Relaxed point defects in Ge2O3 (R-3)

Each is one defect in a periodic cell, named by the atoms that it adds and removes. Nearby atoms may have rearranged, and its site needn't be the most stable one. Unless it was free, the lattice is the bulk crystal's, which may come from another functional.

N in place of one O atom (Ge24NO35, charge +1), loosely relaxed in r2SCAN+rVV10:
60
Lattice="4.8366 -8.3772 0 -2.4183 -6.981 6.5234 -7.2549 -1.3962 -6.5234" pbc="T T T"
Ge -2.395 -9.769 -5.772
O -5.71 -4.163 -5.454
O -3.325 -8.262 -5.359
Ge -4.857 -5.591 -4.424
Ge -2.434 -12.601 -2.074
Ge -4.908 -8.385 -2.075
Ge -0.032 -8.371 -2.129
Ge -2.437 -4.165 -2.093
O -4.159 -12.566 -1.074
O -1.582 -11.111 -1.105
O 0.858 -9.851 -1.094
O -4.011 -9.847 -1.074
O -1.712 -8.384 -1.118
O -4.011 -6.923 -1.075
O 0.865 -6.909 -1.078
O -1.579 -5.658 -1.108
O -4.13 -4.197 -1.095
O 0.706 -4.168 -1.067
O -6.448 -11.062 -0.976
O -6.529 -8.375 -0.984
O -6.454 -5.697 -1.016
O -1.575 -2.711 -1.018
O -4.109 -15.421 -0.862
O 3.324 -8.37 -0.83
Ge -0.026 -11.189 -0.05
Ge -2.425 -9.778 -0.06
Ge -2.43 -6.992 -0.064
Ge -4.856 -13.886 0.037
Ge -4.829 -11.148 0.008
Ge 2.346 -9.824 0.027
Ge 2.349 -6.933 0.046
Ge -4.835 -5.591 -0.031
Ge -0.033 -5.596 -0.044
Ge -0.02 -2.852 0.036
Ge -7.208 -9.746 0.16
Ge -7.202 -6.996 0.156
O -3.279 -13.973 1.047
O -0.726 -12.57 1.013
O -3.239 -11.105 1.013
O -0.85 -9.843 0.981
O -3.118 -8.383 1.013
O 1.654 -8.386 1.024
O -0.859 -6.932 0.992
O -3.249 -5.652 0.995
O -0.761 -4.225 1.044
O -5.573 -12.535 1.082
O 1.53 -11.134 1.052
O -5.608 -9.846 1.12
O -5.605 -6.884 1.113
O 1.513 -5.634 1.062
O 3.927 -9.881 1.154
N -7.925 -8.373 1.265
Ge -0.047 -8.401 2.02
Ge -2.451 -4.241 2.046
Ge -2.391 -12.535 2.055
Ge -4.743 -8.371 2.086
Ge -2.42 -6.962 4.356
Ge 0.014 -11.124 4.493
O 0.832 -12.634 5.521
O -1.685 -8.309 5.65

N in place of one O atom (Ge56NO83, charge -1), relaxed in r2SCAN+rVV10:
140
Lattice="9.6732 8.3772 0 -2.4183 12.5658 0 2.4183 6.981 13.0468" pbc="T T T"
Ge 4.835 5.587 0.005
Ge 7.267 6.978 0.004
Ge 2.415 9.779 0.011
Ge 7.269 9.778 0.012
Ge 4.828 13.959 0.002
Ge 2.41 15.359 0.006
Ge -0.02 11.205 0.094
Ge -0.021 13.925 0.106
O 1.568 5.666 1.046
O -0.857 6.909 1.039
O 3.991 6.921 1.045
O 6.529 8.375 1.048
O 4.009 9.832 1.044
O 6.403 11.108 1.047
O 8.934 12.58 1.034
O 6.41 14.028 1.038
O 4.001 15.304 1.04
O 6.517 16.736 1.033
O 3.988 18.218 1.048
O 6.399 19.438 1.048
O 1.564 2.791 1.061
O 4.113 4.198 1.058
O 1.7 8.368 1.053
O -0.848 9.776 1.054
O 8.821 9.884 1.053
O 1.612 11.082 1.082
O 4.109 12.564 1.051
O 1.613 14.057 1.087
N -0.707 12.56 1.161
Ge 7.258 12.567 2.046
Ge 4.844 16.756 2.048
Ge 2.417 4.21 2.061
Ge 0.001 8.356 2.056
Ge 4.848 8.378 2.055
Ge 2.404 12.566 2.074
Ge 7.322 20.937 2.079
Ge 7.259 9.77 4.447
Ge -0.003 13.967 4.448
Ge 7.253 18.162 4.449
Ge 2.417 9.776 4.455
Ge 4.834 13.963 4.455
Ge 9.674 13.96 4.457
Ge 2.419 18.154 4.457
O 0.845 4.119 5.476
O 3.148 5.59 5.477
O 0.849 7.045 5.473
O 5.684 7.048 5.476
O 3.26 8.308 5.473
O 0.727 9.778 5.472
O 5.562 9.776 5.476
O 3.265 11.237 5.474
O 8.106 11.236 5.473
O 0.842 12.497 5.472
O 5.679 12.496 5.471
O 3.147 13.967 5.476
O 7.983 13.965 5.471
O 0.85 15.429 5.479
O 5.685 15.426 5.471
O 3.262 16.686 5.473
O 8.098 16.685 5.47
O 5.565 18.158 5.472
O 8.102 19.614 5.476
O 5.677 20.876 5.48
O 7.983 22.344 5.48
Ge 2.419 6.983 6.526
Ge 4.835 8.379 6.516
Ge 0 11.172 6.525
Ge 4.837 11.168 6.524
Ge 9.673 11.17 6.528
Ge 2.416 12.567 6.515
Ge 7.256 12.564 6.514
Ge 2.418 15.361 6.527
Ge 7.257 15.36 6.521
Ge 0.003 16.755 6.518
Ge 4.839 16.758 6.513
Ge 9.672 16.755 6.512
Ge 4.838 19.549 6.527
Ge 7.254 20.945 6.516
O 1.691 5.583 7.568
O 3.994 7.053 7.569
O 1.569 8.312 7.565
O 4.106 9.771 7.569
O 1.575 11.241 7.567
O 6.412 11.241 7.568
O 3.989 12.5 7.566
O 8.825 12.502 7.567
O 1.692 13.96 7.569
O 6.528 13.959 7.563
O 3.996 15.429 7.566
O 8.831 15.428 7.566
O 1.572 16.691 7.572
O 6.408 16.689 7.565
O 4.111 18.148 7.567
O 8.946 18.147 7.565
O 6.413 19.617 7.569
O 3.986 20.877 7.57
O 8.825 20.878 7.568
O 6.526 22.337 7.571
O 8.831 23.808 7.571
Ge 2.417 9.773 8.586
Ge 7.254 9.772 8.587
Ge 0.001 13.962 8.586
Ge 4.839 13.961 8.583
Ge 9.675 13.963 8.585
Ge 2.422 18.153 8.589
Ge 7.256 18.15 8.585
Ge 2.449 6.984 11.023
Ge 4.844 11.133 11.016
Ge 2.425 15.403 11.01
Ge 7.261 15.365 11.001
Ge 4.805 19.549 11.01
Ge 9.666 19.543 10.984
Ge 7.244 23.735 10.989
O 3.273 8.469 11.997
O 5.659 9.689 12.049
O 3.141 11.181 11.992
O 5.682 12.632 12
O 3.26 13.906 11.995
O 8.101 13.896 12.003
O 0.72 15.354 11.986
O 5.563 15.365 11.997
O 10.409 15.361 12.011
O 3.25 16.84 12.044
O 8.11 16.821 12.004
O 0.851 18.057 11.99
O 5.683 18.074 11.999
O 10.508 18.094 11.989
O 7.981 19.549 11.996
O 3.176 19.552 12.028
O 5.68 21.017 12.003
O 10.518 21.009 11.984
O 8.092 22.262 11.986
O 5.554 23.738 11.998
O 8.09 25.185 11.99
Ge 2.418 9.778 13.043
Ge 2.417 12.574 13.039
Ge 4.836 13.964 13.04
Ge 7.252 18.153 13.044
Ge 9.667 22.334 13.028
Ge 9.674 25.128 13.045
